Relaxed structures from a DFT study of gaseous Ti(vinyl)(OMe)3; name: trimethoxo(vinyl)titanium

They can include metastable forms and fragments. An ion may have rearranged or come apart. Learned potentials proposed many of the starting structures.

The neutral form of Ti(vinyl)(OMe)3 (5 C, 12 H, 3 O and 1 Ti atoms, singlet), relaxed in ωB97X-D3(BJ):
21
pbc="F F F"
Ti 0.052 -0.178 0.036
C -2.571 -0.616 1.432
C -1.414 -1.2 1.089
H -3.363 -1.143 1.984
H -2.791 0.428 1.172
H -1.268 -2.251 1.385
C -0.122 -0.942 -2.902
O 0.21 -0.999 -1.539
H -0.836 -1.745 -3.15
H 0.784 -1.077 -3.518
H -0.581 0.028 -3.159
C -0.402 2.807 0.365
O -0.546 1.496 -0.116
H 0.487 2.898 1.013
H -1.293 3.093 0.951
H -0.299 3.511 -0.478
C 2.836 -0.843 1.087
O 1.549 -0.291 0.996
H 3.59 -0.039 1.153
H 2.914 -1.468 1.993
H 3.063 -1.469 0.207

The anion of Ti(vinyl)(OMe)3 (5 C, 12 H, 3 O and 1 Ti atoms, charge -1, doublet), relaxed in ωB97X-D3(BJ):
21
pbc="F F F"
Ti -0.1 0.452 -0.712
C -2.042 -0.46 1.627
C -1.255 -0.812 0.586
H -2.568 -1.186 2.272
H -2.205 0.595 1.896
H -1.194 -1.911 0.436
C 0.078 -1.54 -2.871
O -0.272 -0.259 -2.461
H -0.719 -2.283 -2.649
H 1.007 -1.903 -2.381
H 0.255 -1.575 -3.967
C -0.421 2.88 0.893
O -0.598 2.236 -0.328
H 0.117 2.254 1.637
H -1.394 3.158 1.351
H 0.164 3.817 0.775
C 2.235 -0.711 0.799
O 1.714 0.136 -0.168
H 2.889 -0.163 1.514
H 1.447 -1.212 1.401
H 2.862 -1.514 0.35

The neutral form of Ti(vinyl)(OMe)2 (4 C, 9 H, 2 O and 1 Ti atoms, doublet), relaxed in ωB97X-D3(BJ):
16
pbc="F F F"
Ti 0.069 -0.062 0.28
C -2.625 -1.04 0.991
C -1.42 -0.828 1.554
H -2.817 -0.819 -0.069
H -3.489 -1.442 1.542
H -1.33 -1.081 2.622
C -0.648 0.556 -2.759
O -0.447 0.248 -1.411
H -1.431 -0.093 -3.189
H -0.968 1.606 -2.873
H 0.281 0.411 -3.339
C 3.009 0.519 1.341
O 1.692 0.223 0.982
H 3.569 0.931 0.483
H 3.527 -0.392 1.689
H 3.028 1.261 2.158

The cation of Ti(vinyl)(OMe)2 (4 C, 9 H, 2 O and 1 Ti atoms, charge +1, singlet), relaxed in ωB97X-D3(BJ):
16
pbc="F F F"
Ti -0.238 -0.516 0.109
C -2.05 -1.071 1.459
C -1.617 0.182 1.343
H -1.561 -1.924 0.9
H -2.879 -1.467 2.057
H -2.036 1.056 1.847
C -0.511 0.738 -2.747
O -0.504 0.083 -1.482
H -0.469 -0.025 -3.537
H -1.438 1.322 -2.837
H 0.364 1.4 -2.818
C 2.654 0.065 1.159
O 1.329 -0.306 0.787
H 3.021 0.839 0.471
H 3.297 -0.825 1.101
H 2.637 0.448 2.189

The anion of Ti(vinyl)(OMe)2 (4 C, 9 H, 2 O and 1 Ti atoms, charge -1, triplet), relaxed in ωB97X-D3(BJ):
16
pbc="F F F"
Ti -0.168 -0.014 0.171
C 2.681 1.432 0.22
C 1.512 1.175 0.858
H 2.892 1.021 -0.78
H 3.493 2.051 0.644
H 1.459 1.659 1.857
C 0.305 -1.248 -2.803
O 0.165 -0.72 -1.546
H 0.256 -2.361 -2.803
H -0.488 -0.896 -3.502
H 1.279 -0.973 -3.265
C -2.695 -0.229 2.201
O -1.569 -0.063 1.435
H -2.885 -1.297 2.451
H -2.624 0.315 3.169
H -3.612 0.147 1.693
